Relaxed structures: Pca21 HfO2(110) on F-43m AlAs(110)

2 cells of HfO2(110) on 3 of AlAs(110), with [1-10] along [1-1-2]; the film is strained by −2.6% and −4.1% in the plane and +2.8% along its normal. The learned potential PET-MAD placed the film on the substrate, for up to three pairs of terminations. DFT then relaxed up to 6 Å on each side of the interface, with the rest of the substrate held and the rest of the film rigid, and the same atoms of each slab alone.

The interface (27 Al, 27 As, 40 Hf and 80 O atoms), relaxed in r2SCAN+rVV10:
174
Lattice="4.0073 5.6672 0 -8.0146 5.6672 0 0 0 50.4" pbc="T T F"
As -2.008 4.08 6.966
As 2 4.08 6.966
As -2.008 9.747 6.966
Al -4.011 5.238 7.645
Al -0.003 5.238 7.645
Al -4.011 10.905 7.645
Al -2.003 2.849 9.088
Al 2.004 2.848 9.088
Al -2.003 8.516 9.088
As -0.001 1.425 9.201
As -4.008 7.093 9.201
As -0.001 7.093 9.201
As -2.003 4.222 11.165
As 2.005 4.222 11.165
Al -4.006 5.652 11.204
Al 0.001 5.652 11.204
As -2.003 9.889 11.165
Al -4.006 11.32 11.204
As 0 1.417 13.187
Al -2.004 2.834 13.187
Al 2.004 2.834 13.187
As -4.007 7.084 13.187
As 0 7.084 13.187
Al -2.004 8.501 13.187
Al 0 0 15.191
As -6.011 4.25 15.191
As -2.004 4.25 15.191
As 2.004 4.25 15.191
Al -4.007 5.667 15.191
Al 0 5.667 15.191
As 0 1.417 17.195
Al -2.004 2.834 17.195
Al 2.004 2.834 17.195
As -4.007 7.084 17.195
As 0 7.084 17.195
Al -2.004 8.501 17.195
As 2.007 4.235 19.206
As -1.983 4.311 19.153
Al -4.024 5.665 19.237
Al 0.029 5.708 19.214
As -2.024 9.898 19.195
Al -4.012 11.319 19.176
As -0.012 1.434 21.143
Al -2.079 8.404 21.136
Al -1.915 2.979 21.185
As 0.063 7.23 21.155
Al -6.002 8.479 21.209
As -4.042 6.969 21.357
Al 0.064 5.822 23.12
As -2.153 9.851 23.086
Al -0.063 0.113 23.177
As 1.97 4.215 23.205
Al -3.971 5.232 23.224
As -1.769 4.225 23.258
O -0.23 1.302 24.552
O 0.451 6.763 24.594
O -4.301 5.42 25.044
Hf 0.625 3.176 25.426
Hf 2.058 6.798 25.632
Hf -1.814 9.542 25.706
O -3.805 9.136 25.801
O -6.042 7.365 25.925
O -1.873 7.523 25.92
O -1.401 3.229 26.096
O 1.891 4.805 26.127
Hf -3.96 7.095 26.081
O -4.533 3.533 27.438
O -6.551 4.921 27.377
O 1.16 7.366 27.429
O -0.587 0.727 27.549
O -3.24 5.878 27.516
Hf -4.657 9.98 27.518
O 0.659 3.108 27.551
Hf -2.496 3.911 27.634
Hf -0.812 7.02 27.612
Hf -6.666 6.946 27.898
O -4.716 7.9 28.026
O -0.869 5.121 28.134
O -2.171 7.827 28.829
O 1.902 4.875 28.89
Hf -5.664 4.049 29.323
Hf 2.262 6.811 29.325
Hf 0.263 3.94 29.44
O -1.774 3.222 29.482
Hf -3.706 6.726 29.505
O -5.719 6.129 29.611
O -3.706 9.951 29.625
O 0.307 1.867 29.717
O -3.683 4.691 29.707
O 0.218 7.072 29.67
O 1.511 3.604 31.236
O -0.522 4.918 31.162
O 2.526 6.056 31.186
O -2.496 6.437 31.236
O -4.529 7.752 31.162
O -1.482 8.89 31.186
Hf -2.497 4.302 31.374
Hf -6.504 7.136 31.374
Hf -0.539 7.036 31.515
Hf -4.546 9.87 31.515
O -2.937 2.502 32.097
O -6.944 5.335 32.097
O -0.116 2.235 32.467
O -4.124 5.068 32.467
Hf 0.416 4.134 33.045
Hf -3.591 6.968 33.045
Hf -1.668 1.223 33.189
Hf -5.675 4.056 33.189
O 0.323 6.179 33.326
O -3.685 9.012 33.326
O -1.647 4.396 33.377
O 2.413 4.822 33.401
O -5.654 7.229 33.377
O -1.594 7.656 33.401
O -2.445 2.2 34.88
O 0.603 3.337 34.904
O -6.452 5.034 34.88
O -3.404 6.171 34.904
O -0.411 0.885 34.954
O -4.418 3.719 34.954
Hf -0.412 7.25 35.092
Hf -4.419 10.084 35.092
Hf -2.461 4.318 35.233
Hf -6.469 7.151 35.233
O -0.852 5.45 35.815
O -4.859 8.284 35.815
O 1.969 5.183 36.185
O -2.039 8.017 36.185
Hf -1.507 1.416 36.764
Hf -5.514 4.249 36.764
Hf 0.417 4.171 36.907
Hf -3.59 7.005 36.907
O -1.6 3.46 37.044
O -5.607 6.294 37.044
O 0.491 2.104 37.12
O -3.516 4.937 37.12
O 0.438 7.344 37.095
O -3.569 10.178 37.095
O -0.365 5.152 38.602
O 2.683 6.281 38.626
O -4.372 7.985 38.602
O -1.325 9.114 38.626
O 1.676 3.824 38.667
O -2.331 6.658 38.667
Hf -2.351 4.521 38.788
Hf -6.358 7.354 38.788
Hf -0.365 7.3 38.94
Hf -4.372 10.133 38.94
O -2.78 2.753 39.601
O -6.787 5.587 39.601
O -0.006 2.455 39.867
O -4.013 5.289 39.867
Hf 0.575 4.34 40.458
Hf -3.433 7.174 40.458
Hf -1.477 1.494 40.804
Hf -5.484 4.327 40.804
O -1.515 4.725 40.795
O 0.524 6.406 40.795
O -5.523 7.558 40.795
O -3.483 9.239 40.795
O 2.561 5.036 40.859
O -1.446 7.87 40.859
O 0.605 3.519 42.247
O -3.402 6.353 42.247
O -2.302 2.489 42.44
O -6.309 5.322 42.44
Hf -0.198 7.447 42.409
Hf -4.206 10.28 42.409
O -0.329 0.976 42.515
O -4.336 3.809 42.515
Hf -2.356 4.705 42.55
Hf -6.363 7.539 42.55
O -0.98 5.924 43.417
O -4.988 8.758 43.417

The strained slab of Pca21 HfO2(110) alone (40 Hf and 80 O atoms), relaxed in r2SCAN+rVV10:
120
Lattice="4.0073 5.6672 0 -8.0146 5.6672 0 0 0 32" pbc="T T F"
O -0.628 2.233 6.738
O -4.635 5.067 6.738
Hf 0.084 3.923 7.596
O 0.258 6.094 7.643
Hf -3.923 6.757 7.596
O -3.75 8.928 7.643
O 2.177 4.614 7.715
Hf 2.21 6.648 7.739
O -1.83 7.447 7.715
Hf -1.797 9.481 7.739
O -1.815 4.399 7.913
O -5.822 7.232 7.913
O -0.568 0.644 9.347
O -2.603 2.019 9.285
O -4.575 3.478 9.347
O -6.611 4.852 9.285
Hf -0.615 6.999 9.348
Hf -4.622 9.833 9.348
O 0.311 3.13 9.358
O -3.697 5.963 9.358
Hf -2.616 4.12 9.683
Hf -6.623 6.953 9.683
O -1.053 5.309 10.307
O -5.06 8.143 10.307
O 1.752 4.997 10.527
O -2.255 7.831 10.527
Hf 2.304 6.859 11.201
Hf -1.703 9.693 11.201
Hf 0.246 3.989 11.353
Hf -3.761 6.822 11.353
O 0.312 1.904 11.545
O -1.76 3.254 11.479
O -3.696 4.738 11.545
O -5.768 6.088 11.479
O 0.26 7.176 11.515
O -3.747 10.009 11.515
O -0.532 4.95 13.022
O 2.516 6.088 13.046
O -4.539 7.784 13.022
O -1.491 8.921 13.046
O 1.502 3.635 13.096
O -2.506 6.469 13.096
Hf -2.506 4.333 13.234
Hf -6.514 7.167 13.234
Hf -0.549 7.068 13.375
Hf -4.556 9.901 13.375
O -2.947 2.533 13.957
O -6.954 5.367 13.957
O -0.126 2.266 14.327
O -4.133 5.1 14.327
Hf 0.406 4.166 14.905
Hf -3.601 6.999 14.905
Hf -1.678 1.254 15.049
Hf -5.685 4.088 15.049
O -1.657 4.427 15.237
O 0.313 6.21 15.186
O -5.664 7.261 15.237
O -3.694 9.044 15.186
O 2.404 4.854 15.261
O -1.604 7.687 15.261
O -2.454 2.231 16.74
O -6.462 5.065 16.74
O -0.421 0.916 16.814
O 0.594 3.369 16.764
O -4.428 3.75 16.814
O -3.414 6.202 16.764
Hf -0.421 7.282 16.952
Hf -4.429 10.116 16.952
Hf -2.471 4.349 17.093
Hf -6.478 7.183 17.093
O -0.862 5.482 17.675
O -4.869 8.315 17.675
O 1.959 5.215 18.045
O -2.048 8.048 18.045
Hf -1.516 1.447 18.624
Hf -5.524 4.281 18.624
Hf 0.407 4.203 18.767
Hf -3.6 7.037 18.767
O -1.609 3.491 18.904
O -5.617 6.325 18.904
O 0.481 2.135 18.98
O -3.526 4.969 18.98
O 0.428 7.376 18.956
O -3.579 10.209 18.956
O 1.667 3.856 20.527
O -0.375 5.183 20.462
O 2.673 6.312 20.486
O -2.341 6.689 20.527
O -4.382 8.017 20.462
O -1.335 9.146 20.486
Hf -2.36 4.552 20.648
Hf -6.368 7.386 20.648
Hf -0.375 7.331 20.8
Hf -4.382 10.165 20.8
O -2.789 2.784 21.461
O -6.796 5.618 21.461
O -0.016 2.487 21.727
O -4.023 5.32 21.727
Hf 0.565 4.372 22.318
Hf -3.442 7.205 22.318
Hf -1.487 1.525 22.664
Hf -5.494 4.359 22.664
O -1.525 4.756 22.655
O 2.552 5.068 22.719
O 0.514 6.437 22.655
O -5.533 7.59 22.655
O -1.456 7.901 22.719
O -3.493 9.271 22.655
O 0.595 3.55 24.107
O -3.412 6.384 24.107
O -2.312 2.52 24.3
O -6.319 5.354 24.3
Hf -0.208 7.478 24.27
Hf -4.215 10.312 24.27
O -0.338 1.007 24.375
O -4.346 3.841 24.375
Hf -2.366 4.737 24.41
Hf -6.373 7.57 24.41
O -0.99 5.956 25.277
O -4.997 8.789 25.277

The interface (27 Al, 27 As, 40 Hf and 80 O atoms), relaxed in r2SCAN+rVV10:
174
Lattice="4.0073 5.6672 0 -8.0146 5.6672 0 0 0 50.4" pbc="T T F"
As -2.008 4.08 7.291
As 2 4.08 7.291
As -2.008 9.747 7.291
Al -4.011 5.238 7.97
Al -0.003 5.238 7.97
Al -4.011 10.905 7.97
Al -2.003 2.849 9.413
Al 2.004 2.848 9.413
Al -2.003 8.516 9.413
As -0.001 1.425 9.526
As -4.008 7.093 9.526
As -0.001 7.093 9.526
As -2.003 4.222 11.489
As 2.005 4.222 11.489
Al -4.006 5.652 11.529
Al 0.001 5.652 11.529
As -2.003 9.889 11.489
Al -4.006 11.32 11.529
As 0 1.417 13.512
Al -2.004 2.834 13.512
Al 2.004 2.834 13.512
As -4.007 7.084 13.512
As 0 7.084 13.512
Al -2.004 8.501 13.512
Al 0 0 15.515
As -6.011 4.25 15.515
As -2.004 4.25 15.515
As 2.004 4.25 15.515
Al -4.007 5.667 15.515
Al 0 5.667 15.515
As 0 1.417 17.519
Al -2.004 2.834 17.519
Al 2.004 2.834 17.519
As -4.007 7.084 17.519
As 0 7.084 17.519
Al -2.004 8.501 17.519
As -2.02 4.267 19.531
As 2.051 4.278 19.515
Al -7.985 5.69 19.494
Al 0.014 5.654 19.509
As -2.046 9.858 19.54
Al -4.061 5.641 19.554
As 0.103 1.603 21.358
Al -2.014 2.829 21.524
As -0.012 7.087 21.479
Al -2.117 8.331 21.474
Al -5.877 8.62 21.579
As -4.107 6.908 21.682
Al 0.13 0.278 23.328
As 2.186 4.505 23.491
Al 0.05 5.681 23.473
As -2.281 9.591 23.518
As -1.911 4.149 23.602
Al -4.218 5.183 23.563
O 0.319 1.344 24.7
O -0.172 6.638 24.898
O -4.443 4.966 25.41
Hf -0.993 8.228 25.61
O -4.762 8.193 26.012
Hf 3.155 4.583 26.116
Hf -2.61 4.841 26.092
O -2.432 6.826 26.206
Hf 1.292 1.925 26.295
O 1.114 3.958 26.275
O -3.191 2.917 26.564
O -7.12 5.56 26.691
O 2.143 5.986 27.175
O -1.91 8.852 27.338
Hf -3.627 7.636 27.724
O -1.581 4.393 27.912
Hf 0.392 4.862 27.901
Hf -2.016 2.117 28.007
O 0.048 2.453 27.997
O -3.805 5.471 28.032
Hf -5.809 5.003 28.11
O -5.664 7.141 28.199
O -4.384 9.554 28.214
O -0.022 6.784 28.359
O -2.802 7.523 29.642
O 1.188 4.557 29.663
O -1.074 1.03 29.833
O -2.795 2.788 29.75
O -4.992 3.933 29.834
O -6.88 5.482 29.762
Hf 1.006 1.887 29.862
Hf -2.954 4.812 29.862
Hf 3.208 4.662 30.055
Hf -0.787 7.572 30.061
O -1.245 5.579 30.519
O -5.32 8.396 30.612
O -0.191 3.058 31.062
O -4.182 5.9 31.057
Hf -1.808 1.941 31.608
Hf -5.815 4.774 31.608
Hf 0.243 4.876 31.752
Hf -3.764 7.709 31.752
O -2.741 3.799 31.94
O -6.749 6.632 31.94
O 0.241 7.014 31.889
O -3.766 9.848 31.889
O 2.217 5.495 31.964
O -1.79 8.329 31.964
O -0.937 5.282 33.443
O -4.944 8.116 33.443
O -0.994 2.03 33.467
O 0.98 3.803 33.517
O -5.001 4.863 33.467
O -3.027 6.637 33.517
Hf 2.993 4.516 33.655
Hf -1.014 7.349 33.655
Hf 1.068 1.759 33.796
Hf -2.939 4.592 33.796
O -3.471 2.697 34.378
O -7.478 5.531 34.378
O 1.728 5.794 34.748
O -2.279 8.628 34.748
Hf 0.115 4.659 35.326
Hf -3.893 7.493 35.326
Hf -1.842 1.927 35.47
Hf -5.849 4.761 35.47
O -1.844 4.066 35.607
O -5.851 6.899 35.607
O 0.132 2.547 35.682
O -3.875 5.38 35.682
O -0.819 6.517 35.658
O -4.826 9.351 35.658
O -1.105 0.855 37.235
O -3.022 2.334 37.161
O -5.112 3.688 37.235
O 0.929 4.748 37.185
O -7.029 5.167 37.161
O -3.079 7.582 37.185
Hf 0.909 1.567 37.373
Hf -3.099 4.401 37.373
Hf 2.99 4.477 37.514
Hf -1.017 7.311 37.514
O -1.549 5.416 38.096
O -5.556 8.25 38.096
O -0.335 2.826 38.501
O -4.343 5.66 38.501
Hf -1.989 1.727 39.024
Hf -5.997 4.561 39.024
Hf 0.09 4.657 39.153
Hf -3.918 7.49 39.153
O 0.082 6.768 39.276
O -3.925 9.601 39.276
O -2.819 3.608 39.373
O 2.058 5.248 39.425
O -6.826 6.441 39.373
O -1.95 8.081 39.425
O -1.164 1.57 40.913
O -5.171 4.404 40.913
O -1.08 5.086 40.937
O -5.087 7.92 40.937
O 0.828 3.624 40.952
O -3.179 6.457 40.952
Hf 2.889 4.298 41.174
Hf -1.118 7.131 41.174
Hf 0.91 1.571 41.341
Hf -3.098 4.404 41.341
O 0.555 8.102 41.517
O -3.453 10.935 41.517
Hf -2.077 1.651 42.715
Hf -0.083 4.394 42.653
Hf -6.084 4.484 42.715
O 1.955 5.254 42.671
Hf -4.091 7.228 42.653
O -2.053 8.087 42.671
O -1.998 3.803 42.976
O -6.005 6.637 42.976
O -0.12 2.283 43.108
O -4.127 5.117 43.108
O -0.184 6.333 43.082
O -4.191 9.167 43.082

The strained slab of Pca21 HfO2(110) alone (40 Hf and 80 O atoms), relaxed in r2SCAN+rVV10:
120
Lattice="4.0073 5.6672 0 -8.0146 5.6672 0 0 0 30.72" pbc="T T F"
O -0.336 1.017 6.532
O -4.342 3.848 6.528
O -0.688 5.466 7.062
O -4.695 8.302 7.062
O 1.304 3.9 7.201
O -2.704 6.733 7.199
Hf 3.319 4.784 7.324
Hf -0.688 7.618 7.322
Hf 1.267 1.851 7.399
Hf -2.74 4.684 7.398
O -2.651 2.495 7.511
O -6.658 5.329 7.51
Hf 0.304 4.75 8.731
O 2.222 5.739 8.656
Hf -3.703 7.583 8.73
O -1.786 8.574 8.653
O 0.126 2.489 9.057
O -3.882 5.322 9.055
Hf -1.885 2.004 9.235
O -1.692 4.245 9.243
Hf -5.893 4.838 9.235
O -5.699 7.079 9.243
O -0.081 6.78 9.275
O -4.088 9.614 9.275
O 1.134 4.587 10.729
O -2.872 7.419 10.728
O -2.88 2.655 10.871
O -6.887 5.489 10.871
O -1.001 1.05 10.986
Hf 1.032 1.884 11.002
O -5.008 3.883 10.985
Hf -2.975 4.718 11.001
Hf 3.135 4.67 11.109
Hf -0.872 7.503 11.109
O -5.301 8.396 11.65
O -1.294 5.562 11.65
O -0.209 3.043 12.159
O -4.217 5.877 12.159
Hf -1.834 1.924 12.699
Hf -5.841 4.758 12.699
Hf 0.217 4.859 12.843
Hf -3.79 7.693 12.843
O -2.767 3.782 13.031
O -6.775 6.615 13.031
O 0.215 6.998 12.98
O -3.792 9.831 12.98
O 2.191 5.479 13.055
O -1.816 8.312 13.055
O -0.963 5.266 14.534
O -4.971 8.099 14.534
O -1.02 2.013 14.558
O 0.954 3.787 14.608
O -5.027 4.847 14.558
O -3.053 6.62 14.608
Hf 2.967 4.499 14.746
Hf -1.04 7.333 14.746
Hf 1.042 1.742 14.887
Hf -2.965 4.576 14.887
O -3.497 2.681 15.469
O -7.504 5.514 15.469
O 1.702 5.778 15.839
O -2.305 8.611 15.839
Hf 0.089 4.643 16.417
Hf -3.919 7.476 16.417
Hf -1.868 1.911 16.561
Hf -5.875 4.744 16.561
O -1.87 4.049 16.698
O -0.845 6.5 16.749
O -5.877 6.883 16.698
O -4.852 9.334 16.749
O 0.106 2.53 16.773
O -3.901 5.364 16.773
O -1.131 0.838 18.326
O -3.048 2.317 18.252
O -5.138 3.672 18.326
O 0.903 4.731 18.276
O -7.056 5.151 18.252
O -3.105 7.565 18.276
Hf 0.882 1.551 18.464
Hf -3.125 4.384 18.464
Hf 2.964 4.461 18.605
Hf -1.043 7.294 18.605
O -1.575 5.399 19.187
O -5.582 8.233 19.187
O -0.361 2.81 19.592
O -4.369 5.644 19.592
Hf -2.015 1.711 20.115
Hf -6.023 4.544 20.115
Hf 0.063 4.64 20.244
Hf -3.944 7.474 20.244
O 0.056 6.751 20.367
O -3.951 9.585 20.367
O -2.845 3.591 20.464
O 2.032 5.231 20.516
O -6.852 6.425 20.464
O -1.976 8.065 20.516
O -1.19 1.554 22.004
O 0.802 3.607 22.043
O -5.197 4.387 22.004
O -1.106 5.07 22.028
O -3.205 6.441 22.043
O -5.113 7.903 22.028
Hf 2.863 4.281 22.265
Hf -1.144 7.115 22.265
Hf 0.884 1.554 22.432
Hf -3.124 4.388 22.432
O 0.529 8.085 22.608
O -3.479 10.919 22.608
Hf -0.109 4.378 23.744
Hf -4.117 7.211 23.744
Hf -2.103 1.634 23.806
Hf -6.11 4.468 23.806
O 1.929 5.237 23.762
O -2.079 8.071 23.762
O -2.024 3.787 24.067
O -6.031 6.62 24.067
O -0.146 2.267 24.198
O -4.153 5.101 24.198
O -0.21 6.317 24.173
O -4.217 9.15 24.173
